Relaxed structures from a DFT study of randomly placed Mo atoms on Ta sites in TaC (Fm-3m); 2.9 per 100 lattice sites, or 6% of the Ta sites

They can include metastable forms, forms that only their symmetry keeps from distorting, and reference structures, such as a clean host or a free molecule. Many lattices were held, and may come from another functional. Learned potentials proposed many of the starting structures, and made any amorphous part.

A periodic cell (104 C, 6 Mo and 98 Ta atoms), relaxed in PBEsol with the lattice free:
208
Lattice="6.6618 -8.8775 6.6594 -11.0853 -6.6475 -0.0036 4.4382 -6.6601 -11.0984" pbc="T T T"
C -4.424 -15.538 -8.879
Mo -4.423 -13.293 -8.856
C -2.198 -13.319 -8.885
Ta 0.028 -13.306 -8.886
C -4.432 -11.068 -8.889
Ta -2.239 -11.111 -8.883
C -0.003 -11.085 -8.882
Ta 2.228 -11.098 -8.884
C -2.219 -8.876 -8.879
Ta 0.001 -8.861 -8.86
C 2.226 -8.876 -8.878
Ta 4.461 -8.852 -8.878
Ta 2.171 -6.656 -8.861
C 4.417 -6.658 -8.887
Mo -2.152 -17.81 -6.657
C 0.033 -17.722 -6.657
Ta -4.416 -15.521 -6.675
C -2.209 -15.539 -6.66
Ta 0.003 -15.516 -6.68
C 2.222 -15.533 -6.657
Ta -2.252 -13.289 -6.678
C -0.002 -13.316 -6.655
Ta 2.245 -13.314 -6.651
C 4.457 -13.314 -6.664
Ta 6.656 -13.3 -6.654
C -6.653 -11.087 -6.661
Ta -4.429 -11.109 -6.685
C -2.208 -11.089 -6.663
Ta 0.021 -11.12 -6.665
C 2.223 -11.087 -6.654
Ta 4.413 -11.093 -6.659
C 6.668 -11.091 -6.661
C -4.429 -8.876 -6.663
Ta -2.202 -8.866 -6.662
C 0.004 -8.883 -6.655
Ta 2.209 -8.855 -6.687
C 4.442 -8.88 -6.655
C 2.24 -6.657 -6.65
Ta 4.487 -6.669 -6.674
Mo -0.002 -6.644 -6.667
Ta 2.202 -4.463 -6.662
C -4.429 -13.314 -6.636
Ta -0.001 -17.754 -4.455
C -4.421 -15.531 -4.453
Ta -2.186 -15.541 -4.45
C 0.009 -15.536 -4.452
Ta 6.665 -15.536 -4.484
Ta 8.895 -13.301 -4.466
C -4.43 -11.09 -4.45
Ta 6.676 -11.1 -4.455
Ta 0.01 -8.858 -4.451
C 2.22 -8.873 -4.452
Ta -2.2 -6.655 -4.458
Ta 0.006 -4.454 -4.461
C 0.013 -19.965 -4.436
Ta 2.222 -19.979 -4.436
C 2.221 -17.754 -4.439
Ta 4.448 -17.75 -4.436
C 6.667 -17.754 -4.434
C -2.201 -17.746 -4.432
Ta 2.212 -15.535 -4.434
C 4.439 -15.534 -4.433
C 8.886 -15.529 -4.435
Ta -4.424 -13.309 -4.409
C -2.203 -13.316 -4.445
Ta 0.011 -13.325 -4.419
C 2.224 -13.309 -4.438
Ta 4.438 -13.315 -4.435
C 6.668 -13.314 -4.434
Ta -6.646 -11.091 -4.441
Ta -2.212 -11.088 -4.439
C 0.009 -11.09 -4.44
Ta 2.223 -11.075 -4.419
C 4.449 -11.095 -4.439
C -6.65 -8.872 -4.447
Ta -4.429 -8.872 -4.447
C -2.205 -8.868 -4.446
Ta 4.427 -8.88 -4.432
C -4.428 -6.654 -4.446
C 0.007 -6.657 -4.431
Ta 2.214 -6.671 -4.435
C 4.433 -6.664 -4.444
C 2.22 -4.447 -4.443
Ta 0.037 -20.003 -2.203
C 0.015 -17.766 -2.234
Ta -2.181 -17.73 -2.206
Ta 2.212 -17.711 -2.221
Ta -4.434 -15.532 -2.23
C -2.23 -15.526 -2.224
Mo -0.022 -15.537 -2.22
C 2.244 -15.532 -2.221
Ta 4.507 -15.53 -2.201
C 6.668 -15.535 -2.243
Ta 2.209 -13.355 -2.225
C -4.425 -13.304 -2.224
Ta -2.182 -13.32 -2.222
C 0.012 -13.296 -2.221
C 4.441 -13.309 -2.218
Ta 6.663 -13.331 -2.205
C 8.886 -13.313 -2.23
C -6.647 -11.097 -2.225
Ta -4.42 -11.075 -2.221
C -2.202 -11.098 -2.223
C 2.222 -11.114 -2.22
Ta 4.427 -11.085 -2.223
C 6.666 -11.106 -2.225
Ta 0.015 -11.048 -2.221
C -8.862 -8.865 -2.219
Ta -6.646 -8.871 -2.218
C -4.435 -8.869 -2.221
Ta -2.242 -8.874 -2.226
C 0.013 -8.871 -2.231
Mo 2.282 -8.884 -2.212
C 4.469 -8.877 -2.222
Ta -4.429 -6.657 -2.222
C -2.209 -6.652 -2.229
Ta 0.014 -6.667 -2.196
Ta 4.416 -6.674 -2.221
C -6.657 -6.649 -2.217
C 2.22 -6.648 -2.23
Ta -2.217 -4.424 -2.225
C -0.003 -4.446 -2.228
Ta 2.208 -4.411 -2.218
Ta 0.013 -2.247 -2.22
C -2.203 -17.747 -0.009
Ta 0.013 -17.727 -0.019
C -4.42 -15.529 0.006
Ta -2.175 -15.519 0.001
C 0.016 -15.527 0.013
Ta 2.194 -15.53 -0.01
C 4.428 -15.535 0
Ta -4.432 -13.316 -0.038
C -2.209 -13.308 0.002
Ta 0.006 -13.322 -0.02
C 2.232 -13.307 -0.005
Ta 4.465 -13.327 0
C 6.664 -13.298 -0.002
Ta -6.651 -11.087 -0.026
C -4.428 -11.091 0.011
Ta -2.21 -11.089 -0.009
C 0.011 -11.097 -0.002
Ta 2.225 -11.076 -0.019
C 4.441 -11.099 -0.004
Ta 6.662 -11.076 0
Ta -8.873 -8.851 0.017
C -6.652 -8.869 0.007
Ta -4.428 -8.87 0.009
C -2.206 -8.871 -0.003
Ta 0.017 -8.879 -0.014
C 2.22 -8.876 0.017
Ta 4.419 -8.877 -0.013
Ta -6.665 -6.655 -0.001
C -4.438 -6.651 -0.003
Ta -2.214 -6.657 -0.005
C 0.01 -6.656 -0.004
Ta 2.233 -6.678 -0.026
C 4.439 -6.662 0.01
C -8.87 -6.646 -0.006
C -6.66 -4.437 0.001
Ta -4.439 -4.432 0.003
C -2.217 -4.437 -0.005
Ta 0.011 -4.43 0.005
C 2.222 -4.441 0.006
Ta -2.214 -2.221 0.015
C 0.001 -2.21 0.003
Ta -2.212 -17.748 2.204
Ta -4.431 -15.506 2.245
C -2.211 -15.522 2.215
Ta 0.006 -15.526 2.244
C -4.425 -13.306 2.203
Ta -2.22 -13.299 2.234
C 0.002 -13.311 2.213
Ta 2.222 -13.314 2.216
C 4.446 -13.317 2.215
C -6.645 -11.085 2.21
Ta -4.448 -11.11 2.246
C -2.217 -11.09 2.217
Ta 0.014 -11.094 2.217
C 2.229 -11.093 2.208
Ta 4.447 -11.099 2.215
C 6.66 -11.095 2.221
Ta -6.661 -8.872 2.229
C -4.437 -8.878 2.22
Ta -2.21 -8.874 2.22
C 0.009 -8.874 2.212
C 4.445 -8.871 2.213
C -2.218 -6.654 2.219
Ta -0.014 -6.657 2.202
C 2.226 -6.655 2.213
Ta 4.465 -6.643 2.25
Ta 2.234 -4.464 2.232
C 0.012 -4.43 2.222
Ta 2.23 -8.868 2.254
C -4.425 -15.512 4.444
Ta -2.224 -15.532 4.416
C -2.225 -13.31 4.446
Ta 0.03 -13.307 4.443
C 2.23 -13.316 4.44
Mo -4.496 -13.239 4.431
Ta -2.197 -11.1 4.44
C -0.003 -11.092 4.439
Ta 2.207 -11.104 4.435
C 4.442 -11.086 4.443
Ta -0.002 -8.875 4.438
C 2.23 -8.874 4.436
Ta 4.465 -8.888 4.436
C 4.416 -6.683 4.441
Ta -4.417 -15.517 6.645

A periodic cell (104 C, 6 Mo and 98 Ta atoms), relaxed in PBEsol with the lattice free:
208
Lattice="-11.0889 0.0014 -6.6504 -4.4472 8.8648 8.8847 4.4479 8.8699 -8.8896" pbc="T T T"
Ta -4.431 8.848 -13.34
C -6.648 8.869 -13.313
Ta -8.861 6.673 -11.084
C -6.648 6.651 -11.1
Ta -4.43 6.654 -11.081
Ta -6.661 8.873 -11.087
C -4.425 8.873 -11.108
Ta -2.192 8.866 -11.092
C 0.014 8.871 -11.109
C -6.653 11.086 -11.091
Ta -4.428 11.088 -11.109
C -8.856 13.3 -11.089
Ta -8.863 4.392 -8.897
C -6.652 4.44 -8.884
C -8.872 6.659 -8.874
Ta -6.673 6.657 -8.875
C -4.425 6.651 -8.883
Ta -2.181 6.664 -8.883
C -6.627 8.87 -8.875
Ta -4.435 8.873 -8.875
C -2.237 8.871 -8.884
Mo -0.037 8.862 -8.869
C 2.23 8.872 -8.889
C -8.871 11.121 -8.898
Ta -6.683 11.075 -8.859
C -4.435 11.09 -8.883
Ta -2.19 11.078 -8.88
Ta -8.882 13.334 -8.855
C -6.658 13.299 -8.873
Mo -8.821 8.937 -8.827
C -6.654 2.209 -6.662
C -8.869 4.441 -6.661
Ta -6.641 4.431 -6.659
C -4.43 4.437 -6.658
Ta -2.217 4.435 -6.661
Ta -8.873 6.64 -6.661
Ta -4.429 6.647 -6.671
C -6.651 6.658 -6.658
C -2.207 6.655 -6.662
Ta 0.01 6.67 -6.678
C 2.228 6.653 -6.665
Ta -11.071 8.885 -6.669
Ta -6.688 8.888 -6.673
C -4.437 8.868 -6.654
Ta -2.185 8.869 -6.673
Ta 2.219 8.871 -6.706
Mo -8.866 10.968 -6.725
C -11.085 11.09 -6.656
C -6.643 11.091 -6.66
Ta -4.408 11.092 -6.658
C -2.208 11.086 -6.659
Ta -0.005 11.082 -6.667
C 2.217 11.085 -6.658
C -8.87 13.273 -6.661
Ta -6.681 13.308 -6.661
C -4.433 13.302 -6.663
C -6.649 15.515 -6.661
Mo -8.893 15.559 -6.652
Ta -11.042 17.712 -6.653
Ta -8.877 2.245 -6.628
C -8.875 8.826 -6.637
C 0.015 8.874 -6.645
Ta -11.063 13.311 -6.636
Ta -2.192 13.302 -6.647
C -8.877 11.089 -4.453
Ta -6.674 11.082 -4.457
Ta 2.214 11.095 -4.454
Ta -8.862 13.312 -4.468
Mo 0.008 13.322 -4.452
Ta -6.668 15.519 -4.455
Ta -11.092 2.216 -4.432
C -8.867 2.21 -4.432
Ta -6.638 2.215 -4.433
C -4.435 2.218 -4.434
C -11.097 4.434 -4.431
Ta -8.877 4.436 -4.425
C -6.654 4.435 -4.438
Ta -4.43 4.438 -4.427
C -2.205 4.438 -4.443
Ta 0.018 4.42 -4.439
C 2.224 4.458 -4.446
Ta -11.092 6.65 -4.427
C -8.871 6.654 -4.439
Ta -6.65 6.654 -4.437
C -4.435 6.651 -4.445
Ta -2.218 6.659 -4.438
C 0.008 6.651 -4.447
C -11.093 8.871 -4.438
Ta -8.884 8.873 -4.416
C -6.657 8.87 -4.449
Ta -4.428 8.868 -4.433
C -2.207 8.875 -4.448
Ta 0.017 8.859 -4.412
C 2.221 8.87 -4.438
Ta -11.093 11.084 -4.433
C -4.435 11.086 -4.442
Ta -2.198 11.095 -4.436
C 0.008 11.083 -4.439
C -11.085 13.301 -4.437
C -6.655 13.302 -4.444
Ta -4.456 13.303 -4.446
C -2.225 13.301 -4.441
Ta -11.079 15.523 -4.446
C -8.872 15.514 -4.424
C -4.436 15.519 -4.433
C -6.653 2.213 -2.21
Ta -4.432 2.201 -2.207
C -2.215 2.213 -2.213
Ta 0.008 2.223 -2.231
Ta -11.075 4.431 -2.204
C -8.876 4.432 -2.21
Ta -6.671 4.435 -2.217
C -4.44 4.43 -2.213
Ta -2.208 4.436 -2.226
C 0.009 4.436 -2.225
Ta -8.876 6.646 -2.218
C -11.102 6.657 -2.205
C -6.654 6.652 -2.215
Ta -4.429 6.653 -2.226
C -2.211 6.652 -2.217
Ta 0.01 6.654 -2.221
C -13.314 8.862 -2.202
Ta -11.112 8.879 -2.216
C -8.875 8.867 -2.217
Ta -6.644 8.867 -2.222
C -4.438 8.868 -2.217
Ta -2.242 8.865 -2.224
C 0.012 8.873 -2.22
Mo -13.294 11.11 -2.216
C -11.08 11.085 -2.217
Ta -8.864 11.089 -2.196
C -6.661 11.085 -2.225
Ta -4.446 11.088 -2.228
C -2.203 11.089 -2.224
Ta 0.031 11.085 -2.215
Ta -11.104 13.292 -2.221
C -8.879 13.301 -2.225
Ta -6.658 13.305 -2.218
C -4.431 13.306 -2.222
Ta -2.199 13.305 -2.234
C 0.006 13.298 -2.213
C -6.654 15.52 -2.222
Ta -4.435 15.53 -2.209
C -2.211 15.518 -2.224
Ta 0.013 15.503 -2.23
C -4.435 2.22 0.005
Ta -2.222 2.212 0.012
C -0.005 2.206 -0.006
Ta -8.879 4.438 0.011
C -6.656 4.427 0.01
Ta -4.427 4.447 -0.013
C -2.219 4.429 0.003
Ta -0.009 4.43 -0.007
C -13.317 6.648 0.003
Ta -11.103 6.649 0.02
Ta -6.666 6.648 0.002
Ta -2.213 6.645 0.007
C -8.882 6.653 0.01
C -4.441 6.651 0.009
C 0.002 6.656 -0.003
Ta -13.316 8.854 0.014
C -11.103 8.869 0.01
Ta -8.883 8.863 0.004
C -6.657 8.866 0.006
Ta -4.433 8.872 -0.003
C -2.209 8.864 0.006
C -13.318 11.069 0.019
Ta -11.111 11.089 -0.006
C -8.879 11.082 0.007
Ta -6.649 11.085 0.001
C -4.434 11.086 0.007
Ta -2.227 11.086 -0.018
Ta -8.885 13.298 0.005
C -6.658 13.308 0.002
Ta -4.435 13.285 0.002
C -2.211 13.302 -0.001
C -4.43 15.506 0
Ta -2.235 15.525 -0.004
C -0.017 15.513 -0.01
C -4.438 4.427 2.213
Ta -2.233 4.431 2.231
Ta -8.857 6.641 2.235
C -6.656 6.648 2.227
Ta -4.452 6.636 2.248
C -2.23 6.652 2.224
Ta -11.12 8.846 2.233
C -13.313 8.891 2.226
C -8.888 8.867 2.223
Ta -6.661 8.869 2.236
C -4.436 8.865 2.222
Ta -2.213 8.881 2.238
Ta -8.877 11.091 2.22
C -6.649 11.083 2.221
Ta -4.421 11.084 2.241
C -2.218 11.083 2.207
C -4.438 13.305 2.226
Ta -2.22 13.289 2.232
Ta -6.651 6.637 4.447
Ta -2.237 6.615 4.424
Ta -8.879 8.863 4.426
Ta -4.429 8.893 4.445
Ta -6.692 11.081 4.443
C -4.448 11.08 4.444
C -4.443 6.67 4.453
C -11.105 8.862 4.455
C -6.656 8.862 4.452
Ta -6.669 8.863 6.676
C -4.443 8.863 6.668

A periodic cell (104 C, 6 Mo and 98 Ta atoms), relaxed in PBEsol with the lattice free:
208
Lattice="0.0002 -8.8723 8.8692 -4.4466 8.8836 8.8803 -13.319 -2.2156 -2.215" pbc="T T T"
C -13.322 -2.217 0.003
Ta -11.112 -2.213 0.002
C -8.879 -2.208 0.008
Ta -6.658 -2.21 0.031
Ta -8.867 -0.003 0.002
Ta -4.457 0.009 0.018
C -2.227 -0.003 -0.004
C -13.314 -4.438 2.223
Ta -11.116 -4.429 2.218
C -8.892 -4.422 2.227
Ta -13.318 -2.206 2.227
C -11.09 -2.217 2.221
Ta -8.845 -2.2 2.232
C -6.659 -2.227 2.22
Ta -4.476 -2.224 2.214
C -2.231 -2.22 2.219
C -13.319 0.013 2.226
Ta -11.126 -0.005 2.22
C -8.893 0.005 2.216
C -4.432 -0.008 2.22
Ta -2.201 0.003 2.217
Mo -6.66 0.067 2.203
Ta -8.861 2.195 2.226
Ta -4.465 2.202 2.222
C -13.31 -6.652 4.435
C -8.874 -6.649 4.433
Ta -6.69 -6.628 4.432
Ta -13.326 -4.432 4.445
C -11.096 -4.434 4.448
Ta -8.863 -4.445 4.415
Ta -4.439 -4.448 4.426
C -2.228 -4.421 4.435
C -13.318 -2.215 4.441
Ta -11.099 -2.212 4.44
C -8.878 -2.218 4.443
Ta -6.665 -2.212 4.41
C -4.445 -2.219 4.432
Ta -2.212 -2.2 4.438
Ta -13.322 0.001 4.448
C -11.095 0.01 4.44
Ta -8.856 0.003 4.423
C -6.66 0.002 4.442
Ta -4.472 0.005 4.422
C -2.232 -0.003 4.439
Ta -15.539 2.231 4.441
C -13.321 2.225 4.444
Ta -11.104 2.227 4.443
C -8.882 2.228 4.43
Ta -6.664 2.218 4.44
C -4.442 2.223 4.435
Ta -2.21 2.211 4.426
C -15.545 4.448 4.446
C -2.227 4.438 4.441
Ta -11.068 -6.652 4.454
C -6.653 -4.427 4.454
C -13.311 -8.87 6.649
Ta -6.674 -8.864 6.648
Ta -4.406 -6.653 6.634
Ta -0.023 -6.651 6.64
C -8.882 -4.425 6.645
C -4.449 -4.434 6.648
Ta -2.22 -4.449 6.633
Ta -8.878 -2.202 6.648
Ta -8.883 2.212 6.646
Ta -11.104 4.455 6.639
C -8.88 -8.874 6.66
Ta -11.079 -8.846 6.654
Ta -13.355 -6.654 6.653
C -2.22 -6.656 6.664
C -11.114 -6.645 6.658
Mo -8.882 -6.637 6.684
C -6.648 -6.647 6.655
C -13.304 -4.432 6.658
Ta -11.065 -4.446 6.674
Ta -6.695 -4.436 6.685
Ta -13.32 -2.212 6.658
C -11.1 -2.222 6.666
C -6.659 -2.221 6.658
Ta -4.441 -2.214 6.656
C -2.224 -2.221 6.653
Ta -15.54 0.005 6.662
C -13.323 0.012 6.661
Ta -11.107 -0.001 6.659
C -8.884 0.002 6.659
Ta -6.659 -0.005 6.678
C -4.44 0.005 6.65
Ta -2.22 0.004 6.664
C -15.543 2.224 6.661
Ta -13.317 2.237 6.671
C -11.101 2.225 6.668
C -6.665 2.227 6.657
Ta -4.45 2.222 6.653
C -2.227 2.226 6.654
Ta -15.546 4.441 6.658
C -8.886 4.443 6.661
C -4.442 4.441 6.657
C -13.326 4.45 6.673
Ta -6.665 4.457 6.663
Ta -13.323 6.648 6.655
Ta -8.886 6.673 6.678
Ta -4.446 6.662 6.661
Ta -13.316 -8.863 8.872
C -11.092 -8.859 8.869
C -6.663 -8.866 8.859
Ta -0.001 -8.869 8.865
Ta -6.689 -6.659 8.874
C -4.455 -6.653 8.869
Ta -2.222 -6.66 8.893
C -13.305 -6.647 8.874
Ta -11.066 -6.634 8.857
C -8.877 -6.648 8.886
Ta -13.354 -4.428 8.873
C -11.106 -4.432 8.881
Mo -8.875 -4.42 8.86
C -6.648 -4.44 8.866
Ta -4.407 -4.433 8.876
C -2.223 -4.433 8.867
Ta -15.545 -2.206 8.871
C -13.31 -2.21 8.879
Ta -11.068 -2.236 8.888
C -8.884 -2.21 8.869
Ta -6.701 -2.226 8.894
C -4.455 -2.214 8.873
Ta -2.218 -2.204 8.866
C -15.548 0.01 8.882
Ta -13.319 0.003 8.873
C -11.1 0.003 8.881
Ta -8.883 0.008 8.901
C -6.664 0.001 8.881
Ta -4.445 0.005 8.876
C -2.224 0.008 8.875
Ta -15.555 2.226 8.881
C -13.325 2.232 8.884
Ta -11.103 2.245 8.891
C -8.888 2.22 8.884
Ta -6.665 2.234 8.863
C -4.443 2.222 8.881
Ta -8.901 4.44 8.884
C -6.672 4.446 8.886
Ta -4.45 4.442 8.874
C -15.537 4.45 8.88
Ta -13.301 4.457 8.909
C -11.103 4.456 8.875
C -8.89 6.666 8.882
Ta -6.668 6.664 8.883
C -4.447 6.665 8.879
Ta -13.326 -6.64 11.091
C -11.095 -6.64 11.085
C -6.659 -6.613 11.087
C -2.231 -6.65 11.087
Ta -15.538 -4.422 11.105
C -13.308 -4.433 11.09
Ta -11.07 -4.404 11.09
C -8.888 -4.449 11.091
Ta -6.704 -4.402 11.063
C -4.452 -4.435 11.092
Ta -2.217 -4.433 11.097
C -15.549 -2.204 11.095
Ta -13.347 -2.223 11.101
C -11.106 -2.2 11.092
Mo -8.865 -2.234 11.08
C -6.644 -2.215 11.091
Ta -4.414 -2.206 11.094
C -2.225 -2.213 11.093
Ta -15.519 0.011 11.104
C -13.322 0.012 11.1
Ta -11.101 -0.001 11.102
C -8.884 0.019 11.099
Ta -6.681 -0.01 11.095
C -4.453 0.014 11.098
C -15.546 2.231 11.106
Ta -13.307 2.247 11.076
C -11.098 2.19 11.101
C -6.67 2.215 11.089
Ta -4.459 2.23 11.112
Ta -8.883 2.265 11.12
Mo -11.122 4.354 11.111
Ta -6.644 4.437 11.115
C -4.448 4.442 11.098
C -8.88 4.452 11.097
Ta -4.447 6.659 11.095
Ta -13.324 -4.423 13.305
C -11.1 -4.429 13.305
Ta -8.88 -4.41 13.318
C -6.665 -4.428 13.298
Ta -4.448 -4.427 13.308
Ta -15.542 -2.207 13.321
C -13.32 -2.199 13.315
Ta -11.092 -2.22 13.3
C -8.888 -2.201 13.315
Ta -6.689 -2.222 13.295
C -4.452 -2.206 13.311
C -15.553 0.015 13.32
Ta -13.326 0.025 13.328
C -11.101 0.015 13.323
Ta -8.87 0.014 13.299
C -6.664 0.006 13.308
Ta -4.45 0.022 13.317
C -8.909 2.229 13.315
Mo -6.69 2.243 13.316
C -4.439 2.225 13.314
Ta -4.468 4.427 13.319
C -15.546 -2.199 15.536
C -11.105 -2.2 15.535
C -6.665 -2.202 15.524
C -8.889 0.017 15.53
Ta -6.668 0.018 15.518
C -4.448 0.013 15.529
